Relaxed structures from a DFT study of Hf(NMe2)4 adsorbed on bare rutile SnO2(110)

They can include metastable forms and reference structures, such as a clean host or a free molecule. Learned potentials proposed many of the starting structures, and made any amorphous part.

A slab (C8H24HfN4O96Sn48), relaxed in r2SCAN+rVV10 with the first 72 atoms held:
181
Lattice="11.7086 0 0 4.0184 10.9974 0 0 0 37" pbc="T T F"
O 7.163 0.916 5
O 9.784 2.749 5
O 12.405 4.582 5
O 3.318 6.415 5
O 5.939 8.248 5
O 8.56 10.081 5
Sn 5.852 0 6.164
Sn 8.473 1.833 6.164
Sn 11.095 3.666 6.164
Sn 13.716 5.498 6.164
Sn 4.628 7.331 6.164
Sn 7.25 9.164 6.164
O 9.682 0.104 6.285
O 4.644 1.728 6.286
O 12.303 1.937 6.285
O 7.265 3.561 6.286
O 3.216 3.77 6.285
O 9.886 5.394 6.286
O 5.837 5.603 6.285
O 12.507 7.226 6.286
O 8.458 7.436 6.285
O 3.42 9.059 6.286
O 11.079 9.269 6.285
O 6.041 10.892 6.286
Sn 11.706 0 6.57
Sn 2.619 1.833 6.57
Sn 5.24 3.666 6.57
Sn 7.861 5.498 6.57
Sn 10.482 7.331 6.57
Sn 13.104 9.164 6.57
O 7.163 0.916 7.616
O 9.784 2.749 7.616
O 12.405 4.582 7.616
O 3.318 6.415 7.616
O 5.939 8.248 7.616
O 8.56 10.08 7.616
O 11.706 0 8.556
O 2.619 1.833 8.556
O 5.24 3.666 8.556
O 7.861 5.499 8.556
O 10.482 7.332 8.556
O 13.103 9.165 8.556
Sn 7.163 0.916 9.634
Sn 9.784 2.749 9.634
Sn 12.405 4.582 9.634
Sn 3.317 6.415 9.634
Sn 5.939 8.248 9.634
Sn 8.56 10.081 9.634
O 9.226 0.756 9.745
O 5.099 1.077 9.744
O 11.848 2.589 9.745
O 7.72 2.91 9.744
O 2.76 4.421 9.745
O 10.341 4.743 9.744
O 5.381 6.254 9.745
O 12.962 6.576 9.744
O 8.002 8.087 9.745
O 3.875 8.409 9.744
O 10.623 9.92 9.745
O 6.496 10.242 9.744
Sn 1.308 0.916 9.898
Sn 3.929 2.749 9.898
Sn 6.551 4.582 9.898
Sn 9.172 6.415 9.898
Sn 11.793 8.248 9.898
Sn 14.414 10.081 9.898
O 11.706 0 11.166
O 2.619 1.833 11.166
O 5.24 3.666 11.166
O 7.861 5.498 11.166
O 10.482 7.331 11.166
O 13.104 9.164 11.166
O 12.389 4.552 11.726
O 3.322 6.422 11.725
O 5.926 8.243 11.719
O 8.598 10.087 11.722
O 7.213 0.908 11.777
O 9.775 2.7 11.776
Sn 5.888 0.015 13.046
Sn 11.069 3.637 13.045
Sn 2.005 5.485 12.967
Sn 4.63 7.323 13.012
Sn 7.264 9.163 12.952
O 4.695 1.677 13.13
Sn 8.476 1.831 13.148
O 9.916 5.327 13.13
O 12.543 7.161 13.099
O 8.423 7.488 13.148
O 6.089 10.835 13.095
Sn 0.022 0.003 13.189
Sn 2.641 1.824 13.235
O 12.283 1.986 13.171
O 7.301 3.511 13.169
O 3.179 3.82 13.154
Sn 7.864 5.492 13.25
O 5.798 5.657 13.159
Sn 10.482 7.307 13.234
O 3.459 9.004 13.172
Sn 13.093 9.142 13.189
O 11.04 9.305 13.174
O 9.663 0.13 13.258
Sn 5.246 3.66 13.25
O 12.396 4.632 14.313
O 5.952 8.263 14.328
O 8.512 10.104 14.308
O 3.301 6.412 14.352
O 7.145 0.917 14.469
O 9.796 2.763 14.471
O 13.101 9.013 15.209
O 4.155 10.953 15.21
O 2.694 1.773 15.258
O 5.228 3.662 15.274
O 7.868 5.51 15.273
O 10.506 7.234 15.256
Sn 12.401 4.612 16.284
Sn 5.972 8.22 16.313
Sn 14.451 10.024 16.318
Sn 8.532 10.095 16.28
O 11.909 2.639 16.381
Sn 3.33 6.39 16.351
O 10.552 9.888 16.372
O 9.246 0.72 16.532
Sn 1.334 0.944 16.641
Sn 7.167 0.863 16.571
Sn 9.846 2.712 16.58
O 2.697 4.457 16.603
O 5.351 6.309 16.604
O 7.993 8.155 16.589
Sn 11.746 8.235 16.633
O 3.922 8.378 16.562
O 5.093 0.987 16.677
Sn 3.933 2.737 16.719
O 7.782 2.84 16.658
Sn 6.567 4.555 16.677
O 10.429 4.708 16.696
Sn 9.182 6.401 16.72
O 13.008 6.559 16.671
O 6.491 10.178 16.679
O 11.455 0.112 17.779
O 13.06 9.418 17.776
O 2.587 1.819 17.898
O 5.214 3.708 17.879
O 7.816 5.553 17.878
O 10.496 7.364 17.898
N 7.374 0.497 18.754
N 10.123 2.396 18.787
H 3.229 7.384 18.781
H 11.898 3.593 18.904
H 10.963 9.378 18.935
H 9.544 10.436 18.906
Hf 9.697 0.037 19.005
H 12.21 1.86 18.989
H 8.433 3.715 18.951
H 7.064 2.59 19.061
H 5.181 9.044 19.095
C 10.589 10.349 19.237
C 11.505 2.633 19.265
H 5.706 1.593 19.487
C 6.799 1.644 19.502
C 9.338 3.457 19.479
H 9.924 4.381 19.52
H 13.433 7.783 19.626
C 14.512 7.915 19.693
N 14.898 9.275 19.717
C 4.586 9.426 19.963
H 4.87 10.471 20.092
H 10.551 10.383 20.329
H 11.503 2.714 20.354
H 7.141 1.612 20.542
H 9.09 3.159 20.499
H 3.202 7.345 20.543
H 4.924 8.851 20.835
H 12.493 9.41 20.893
N 9.458 0.286 21.05
C 12.834 10.125 21.646
H 10.41 2.045 21.701
C 9.883 1.182 22.094
H 11.956 10.42 22.238
H 13.525 9.583 22.308
H 9.026 1.55 22.68
H 10.553 0.67 22.802

A slab (C8H24HfN4O96Sn48), relaxed in r2SCAN+rVV10 with the first 72 atoms held:
181
Lattice="11.7086 0 0 4.0184 10.9974 0 0 0 37" pbc="T T F"
O 7.163 0.916 5
O 9.784 2.749 5
O 12.405 4.582 5
O 3.318 6.415 5
O 5.939 8.248 5
O 8.56 10.081 5
Sn 5.852 0 6.164
Sn 8.473 1.833 6.164
Sn 11.095 3.666 6.164
Sn 13.716 5.498 6.164
Sn 4.628 7.331 6.164
Sn 7.25 9.164 6.164
O 9.682 0.104 6.285
O 4.644 1.728 6.286
O 12.303 1.937 6.285
O 7.265 3.561 6.286
O 3.216 3.77 6.285
O 9.886 5.394 6.286
O 5.837 5.603 6.285
O 12.507 7.226 6.286
O 8.458 7.436 6.285
O 3.42 9.059 6.286
O 11.079 9.269 6.285
O 6.041 10.892 6.286
Sn 11.706 0 6.57
Sn 2.619 1.833 6.57
Sn 5.24 3.666 6.57
Sn 7.861 5.498 6.57
Sn 10.482 7.331 6.57
Sn 13.104 9.164 6.57
O 7.163 0.916 7.616
O 9.784 2.749 7.616
O 12.405 4.582 7.616
O 3.318 6.415 7.616
O 5.939 8.248 7.616
O 8.56 10.08 7.616
O 11.706 0 8.556
O 2.619 1.833 8.556
O 5.24 3.666 8.556
O 7.861 5.499 8.556
O 10.482 7.332 8.556
O 13.103 9.165 8.556
Sn 7.163 0.916 9.634
Sn 9.784 2.749 9.634
Sn 12.405 4.582 9.634
Sn 3.317 6.415 9.634
Sn 5.939 8.248 9.634
Sn 8.56 10.081 9.634
O 9.226 0.756 9.745
O 5.099 1.077 9.744
O 11.848 2.589 9.745
O 7.72 2.91 9.744
O 2.76 4.421 9.745
O 10.341 4.743 9.744
O 5.381 6.254 9.745
O 12.962 6.576 9.744
O 8.002 8.087 9.745
O 3.875 8.409 9.744
O 10.623 9.92 9.745
O 6.496 10.242 9.744
Sn 1.308 0.916 9.898
Sn 3.929 2.749 9.898
Sn 6.551 4.582 9.898
Sn 9.172 6.415 9.898
Sn 11.793 8.248 9.898
Sn 14.414 10.081 9.898
O 11.706 0 11.166
O 2.619 1.833 11.166
O 5.24 3.666 11.166
O 7.861 5.498 11.166
O 10.482 7.331 11.166
O 13.104 9.164 11.166
O 7.181 0.942 11.737
O 12.393 4.549 11.745
O 3.316 6.411 11.727
O 5.924 8.27 11.729
O 8.541 10.102 11.722
O 9.798 2.735 11.763
Sn 5.86 0.006 12.965
Sn 13.708 5.496 12.981
Sn 4.623 7.329 12.993
Sn 7.247 9.167 12.991
Sn 8.493 1.847 13.061
Sn 11.075 3.656 13.059
O 5.8 5.666 13.146
O 9.638 0.148 13.184
O 4.681 1.682 13.187
Sn 2.629 1.843 13.219
O 12.275 1.978 13.248
O 7.313 3.517 13.183
Sn 5.254 3.677 13.22
O 3.183 3.825 13.181
O 9.922 5.343 13.19
O 12.538 7.164 13.161
O 8.417 7.501 13.155
O 3.45 9 13.169
Sn 13.092 9.153 13.244
O 11.036 9.325 13.153
O 6.072 10.85 13.231
Sn 15.707 10.987 13.211
Sn 7.863 5.51 13.252
Sn 10.478 7.335 13.251
O 7.139 0.908 14.338
O 5.931 8.252 14.345
O 8.56 10.094 14.331
O 12.431 4.572 14.353
O 3.31 6.413 14.356
O 9.81 2.73 14.469
O 2.666 1.875 15.319
O 5.262 3.73 15.253
O 7.833 5.564 15.288
O 10.47 7.362 15.291
O 13.085 9.111 15.285
O 15.662 10.938 15.272
Sn 7.148 0.921 16.31
Sn 12.39 4.61 16.322
Sn 3.305 6.433 16.344
Sn 5.944 8.231 16.326
Sn 8.56 10.081 16.309
Sn 1.274 0.893 16.442
O 9.177 0.759 16.569
Sn 9.77 2.742 16.558
Sn 4.021 2.83 16.612
O 7.711 2.859 16.563
O 10.383 4.706 16.586
O 6.498 10.221 16.612
O 5.093 1.047 16.653
O 11.889 2.643 16.748
O 2.716 4.448 16.696
Sn 6.574 4.613 16.713
O 5.325 6.308 16.662
Sn 9.176 6.433 16.71
O 12.998 6.529 16.678
O 7.957 8.166 16.678
O 3.916 8.4 16.696
O 10.576 9.993 16.661
Sn 14.342 10.043 16.675
Sn 11.764 8.247 16.756
O 11.728 0.161 17.899
O 2.567 1.719 17.895
O 5.258 3.655 17.912
O 7.873 5.505 17.913
O 10.475 7.312 17.937
O 13.079 9.196 17.938
N 9.792 2.534 18.856
H 8.389 0.947 19.035
H 7.662 2.591 19.029
H 9.182 4.567 19.086
H 10.927 4.314 19.177
N 2.148 1.713 19.269
C 8.511 1.984 19.36
H 4.312 9.271 19.435
H 6.49 10.64 19.373
H 2.138 3.808 19.453
C 9.958 3.885 19.452
Hf 11.472 1.333 19.591
H 3.743 3.06 19.586
H 3.89 0.638 19.803
C 2.803 0.543 19.889
C 2.687 2.955 19.852
H 14.411 8.686 19.853
C 3.543 9.293 20.207
H 8.511 1.995 20.455
H 9.888 3.821 20.54
N 14.825 10.659 20.475
H 2.513 0.503 20.94
H 2.561 2.909 20.93
H 11.981 4.279 21.041
H 3.954 8.837 21.12
H 12.876 10.212 21.138
N 11.887 2.194 21.471
C 13.803 10.671 21.506
H 9.567 0.692 21.833
C 12.035 3.585 21.877
H 0.446 0.318 22.406
H 12.999 3.758 22.38
H 14.128 10.105 22.39
C 0.533 1.381 22.626
H 11.257 3.871 22.6
H 1.568 1.581 22.952
H 11.599 1.608 23.49

A slab (C8H24HfN4O96Sn48), relaxed in r2SCAN+rVV10 with the first 72 atoms held:
181
Lattice="11.7086 0 0 4.0184 10.9974 0 0 0 37" pbc="T T F"
O 7.163 0.916 5
O 9.784 2.749 5
O 12.405 4.582 5
O 3.318 6.415 5
O 5.939 8.248 5
O 8.56 10.081 5
Sn 5.852 0 6.164
Sn 8.473 1.833 6.164
Sn 11.095 3.666 6.164
Sn 13.716 5.498 6.164
Sn 4.628 7.331 6.164
Sn 7.25 9.164 6.164
O 9.682 0.104 6.285
O 4.644 1.728 6.286
O 12.303 1.937 6.285
O 7.265 3.561 6.286
O 3.216 3.77 6.285
O 9.886 5.394 6.286
O 5.837 5.603 6.285
O 12.507 7.226 6.286
O 8.458 7.436 6.285
O 3.42 9.059 6.286
O 11.079 9.269 6.285
O 6.041 10.892 6.286
Sn 11.706 0 6.57
Sn 2.619 1.833 6.57
Sn 5.24 3.666 6.57
Sn 7.861 5.498 6.57
Sn 10.482 7.331 6.57
Sn 13.104 9.164 6.57
O 7.163 0.916 7.616
O 9.784 2.749 7.616
O 12.405 4.582 7.616
O 3.318 6.415 7.616
O 5.939 8.248 7.616
O 8.56 10.08 7.616
O 11.706 0 8.556
O 2.619 1.833 8.556
O 5.24 3.666 8.556
O 7.861 5.499 8.556
O 10.482 7.332 8.556
O 13.103 9.165 8.556
Sn 7.163 0.916 9.634
Sn 9.784 2.749 9.634
Sn 12.405 4.582 9.634
Sn 3.317 6.415 9.634
Sn 5.939 8.248 9.634
Sn 8.56 10.081 9.634
O 9.226 0.756 9.745
O 5.099 1.077 9.744
O 11.848 2.589 9.745
O 7.72 2.91 9.744
O 2.76 4.421 9.745
O 10.341 4.743 9.744
O 5.381 6.254 9.745
O 12.962 6.576 9.744
O 8.002 8.087 9.745
O 3.875 8.409 9.744
O 10.623 9.92 9.745
O 6.496 10.242 9.744
Sn 1.308 0.916 9.898
Sn 3.929 2.749 9.898
Sn 6.551 4.582 9.898
Sn 9.172 6.415 9.898
Sn 11.793 8.248 9.898
Sn 14.414 10.081 9.898
O 11.706 0 11.166
O 2.619 1.833 11.166
O 5.24 3.666 11.166
O 7.861 5.498 11.166
O 10.482 7.331 11.166
O 13.104 9.164 11.166
O 7.207 0.925 11.725
O 12.383 4.563 11.734
O 3.318 6.434 11.727
O 5.92 8.254 11.734
O 8.55 10.074 11.712
O 9.792 2.734 11.757
Sn 5.856 0.006 12.94
Sn 13.711 5.492 12.972
Sn 4.626 7.329 13.028
Sn 7.248 9.158 12.997
O 4.684 1.676 13.12
Sn 8.5 1.851 13.075
Sn 11.073 3.653 13.065
O 3.179 3.826 13.136
O 12.538 7.166 13.123
O 8.422 7.494 13.144
O 11.034 9.32 13.133
O 6.09 10.84 13.133
Sn 0.013 0.009 13.199
O 9.652 0.14 13.206
Sn 2.631 1.838 13.236
O 12.278 1.992 13.156
O 7.303 3.513 13.168
Sn 5.241 3.667 13.25
O 9.918 5.344 13.166
O 5.796 5.66 13.152
O 3.451 9.01 13.192
Sn 13.086 9.148 13.202
Sn 7.86 5.501 13.259
Sn 10.478 7.327 13.257
O 7.116 0.906 14.298
O 12.412 4.609 14.334
O 3.301 6.396 14.348
O 8.572 10.089 14.319
O 5.958 8.248 14.362
O 9.797 2.755 14.46
O 0.087 0.016 15.217
O 13.045 9.065 15.231
O 2.672 1.831 15.259
O 5.216 3.676 15.274
O 7.847 5.549 15.284
O 10.489 7.343 15.292
O 9.152 0.712 16.34
Sn 7.137 0.929 16.265
Sn 12.385 4.599 16.308
Sn 3.312 6.407 16.348
Sn 8.563 10.088 16.298
Sn 5.956 8.242 16.366
O 3.892 8.388 16.45
Sn 14.416 10.066 16.357
O 11.875 2.634 16.534
O 7.716 2.837 16.519
Sn 1.352 0.952 16.639
O 5.124 1.018 16.624
Sn 9.794 2.675 16.609
O 2.688 4.469 16.627
O 5.336 6.311 16.631
O 12.984 6.555 16.648
O 8 8.165 16.641
O 10.601 9.983 16.627
O 6.532 10.215 16.608
Sn 3.933 2.768 16.732
Sn 6.559 4.58 16.696
O 10.403 4.694 16.655
Sn 9.198 6.411 16.728
Sn 11.792 8.27 16.736
O 11.593 0.013 17.783
O 2.61 1.82 17.901
O 5.246 3.679 17.9
O 7.887 5.473 17.894
O 10.507 7.364 17.931
O 13.204 9.387 17.864
H 5.434 8.4 18.539
H 3.223 6.953 18.558
N 9.758 2.162 18.755
H 7.687 1.659 18.952
H 11.677 3.01 19.08
H 8.028 3.402 19.093
C 8.408 2.401 19.315
H 10.325 4.143 19.349
Hf 14.355 10.638 19.428
C 10.659 3.104 19.46
C 3.044 7.44 19.579
C 5.065 8.631 19.607
H 11.651 8.835 19.596
H 1.251 1.37 19.736
H 13.671 7.493 19.686
N 3.661 8.708 19.65
H 5.549 9.573 19.86
H 5.49 7.802 20.186
H 10.604 10.14 20.163
H 3.471 6.708 20.275
H 8.451 2.291 20.4
C 11.499 9.545 20.404
H 10.676 2.866 20.528
N 12.659 10.389 20.617
C 1.099 1.045 20.765
N 11.604 0.256 20.929
H 1.988 0.467 21.062
H 11.261 8.977 21.315
H 1.085 1.943 21.4
H 7.485 0.76 21.743
C 8.422 0.188 21.811
H 9.24 0.89 21.981
C 3.898 10.63 22.237
H 4.804 10.021 22.386
H 14.743 9.976 22.353
H 12.355 10.544 22.702
H 11.569 0.382 23.041

A slab (C8H24HfN4O96Sn48), relaxed in r2SCAN+rVV10 with the first 72 atoms held:
181
Lattice="11.7086 0 0 4.0184 10.9974 0 0 0 37" pbc="T T F"
O 7.163 0.916 5
O 9.784 2.749 5
O 12.405 4.582 5
O 3.318 6.415 5
O 5.939 8.248 5
O 8.56 10.081 5
Sn 5.852 0 6.164
Sn 8.473 1.833 6.164
Sn 11.095 3.666 6.164
Sn 13.716 5.498 6.164
Sn 4.628 7.331 6.164
Sn 7.25 9.164 6.164
O 9.682 0.104 6.285
O 4.644 1.728 6.286
O 12.303 1.937 6.285
O 7.265 3.561 6.286
O 3.216 3.77 6.285
O 9.886 5.394 6.286
O 5.837 5.603 6.285
O 12.507 7.226 6.286
O 8.458 7.436 6.285
O 3.42 9.059 6.286
O 11.079 9.269 6.285
O 6.041 10.892 6.286
Sn 11.706 0 6.57
Sn 2.619 1.833 6.57
Sn 5.24 3.666 6.57
Sn 7.861 5.498 6.57
Sn 10.482 7.331 6.57
Sn 13.104 9.164 6.57
O 7.163 0.916 7.616
O 9.784 2.749 7.616
O 12.405 4.582 7.616
O 3.318 6.415 7.616
O 5.939 8.248 7.616
O 8.56 10.08 7.616
O 11.706 0 8.556
O 2.619 1.833 8.556
O 5.24 3.666 8.556
O 7.861 5.499 8.556
O 10.482 7.332 8.556
O 13.103 9.165 8.556
Sn 7.163 0.916 9.634
Sn 9.784 2.749 9.634
Sn 12.405 4.582 9.634
Sn 3.317 6.415 9.634
Sn 5.939 8.248 9.634
Sn 8.56 10.081 9.634
O 9.226 0.756 9.745
O 5.099 1.077 9.744
O 11.848 2.589 9.745
O 7.72 2.91 9.744
O 2.76 4.421 9.745
O 10.341 4.743 9.744
O 5.381 6.254 9.745
O 12.962 6.576 9.744
O 8.002 8.087 9.745
O 3.875 8.409 9.744
O 10.623 9.92 9.745
O 6.496 10.242 9.744
Sn 1.308 0.916 9.898
Sn 3.929 2.749 9.898
Sn 6.551 4.582 9.898
Sn 9.172 6.415 9.898
Sn 11.793 8.248 9.898
Sn 14.414 10.081 9.898
O 11.706 0 11.166
O 2.619 1.833 11.166
O 5.24 3.666 11.166
O 7.861 5.498 11.166
O 10.482 7.331 11.166
O 13.104 9.164 11.166
O 12.384 4.548 11.73
O 3.319 6.419 11.719
O 5.933 8.247 11.719
O 8.601 10.087 11.728
O 7.212 0.905 11.782
O 9.778 2.701 11.782
Sn 5.887 0.013 13.048
Sn 13.708 5.482 12.956
Sn 4.633 7.324 12.987
Sn 7.267 9.165 12.954
O 4.696 1.675 13.143
Sn 8.476 1.831 13.139
Sn 11.07 3.636 13.051
O 9.917 5.325 13.145
O 12.546 7.163 13.115
O 6.089 10.834 13.109
Sn 0.021 0 13.192
Sn 2.641 1.823 13.235
O 12.281 1.984 13.19
O 7.302 3.509 13.178
Sn 5.246 3.66 13.246
O 3.177 3.82 13.163
Sn 7.864 5.491 13.247
O 5.798 5.659 13.166
Sn 10.484 7.307 13.237
O 8.424 7.488 13.164
O 3.458 9.002 13.182
Sn 13.095 9.143 13.196
O 11.044 9.305 13.196
O 9.663 0.131 13.274
O 12.399 4.635 14.325
O 3.3 6.421 14.327
O 5.939 8.265 14.326
O 8.513 10.101 14.32
O 7.153 0.916 14.474
O 9.793 2.754 14.48
O 13.114 9.02 15.242
O 4.153 10.936 15.228
O 2.689 1.771 15.266
O 5.228 3.663 15.275
O 7.869 5.509 15.277
O 10.521 7.233 15.271
Sn 12.404 4.616 16.295
Sn 3.34 6.372 16.302
Sn 5.973 8.209 16.3
Sn 8.532 10.087 16.29
O 11.901 2.637 16.404
O 10.565 9.889 16.395
Sn 14.472 10.007 16.354
O 9.245 0.715 16.618
Sn 1.337 0.943 16.649
Sn 7.15 0.874 16.556
Sn 9.839 2.727 16.568
O 2.705 4.457 16.602
O 5.348 6.298 16.603
O 7.991 8.147 16.598
O 5.086 0.987 16.672
Sn 3.933 2.736 16.719
O 7.78 2.84 16.666
Sn 6.568 4.555 16.674
O 10.427 4.713 16.708
Sn 9.182 6.403 16.724
O 13.039 6.568 16.718
Sn 11.754 8.233 16.653
O 3.919 8.346 16.656
O 6.481 10.163 16.71
O 11.462 0.108 17.817
O 2.586 1.823 17.909
O 5.212 3.713 17.88
O 7.813 5.553 17.884
O 10.5 7.364 17.914
O 13.097 9.423 17.857
N 7.319 0.523 18.757
N 10.104 2.43 18.807
H 11.836 3.679 18.899
H 10.919 9.401 18.943
H 9.495 10.45 18.852
Hf 9.632 0.13 18.961
H 12.212 1.958 18.961
H 8.382 3.699 18.989
H 6.99 2.614 19.056
C 10.529 10.373 19.223
C 11.487 2.702 19.262
H 5.64 1.609 19.473
C 6.732 1.666 19.498
C 9.305 3.475 19.502
H 9.863 4.415 19.518
H 13.693 7.933 19.71
H 3.73 7.608 19.801
N 14.903 9.613 19.962
H 5.276 9.491 20.093
C 14.62 8.227 20.199
H 10.443 10.418 20.311
H 0.594 0.105 20.377
H 11.51 2.783 20.353
H 7.065 1.64 20.541
H 9.087 3.183 20.532
C 4.437 10.039 20.545
H 12.235 9.449 21.008
N 9.294 0.27 21.07
H 14.56 8.005 21.275
H 10.469 1.924 21.619
H 4.461 9.841 21.627
C 12.603 10.186 21.722
C 9.922 1.1 22.066
H 11.743 10.566 22.291
H 13.255 9.657 22.435
H 10.622 0.521 22.689
H 9.17 1.525 22.748
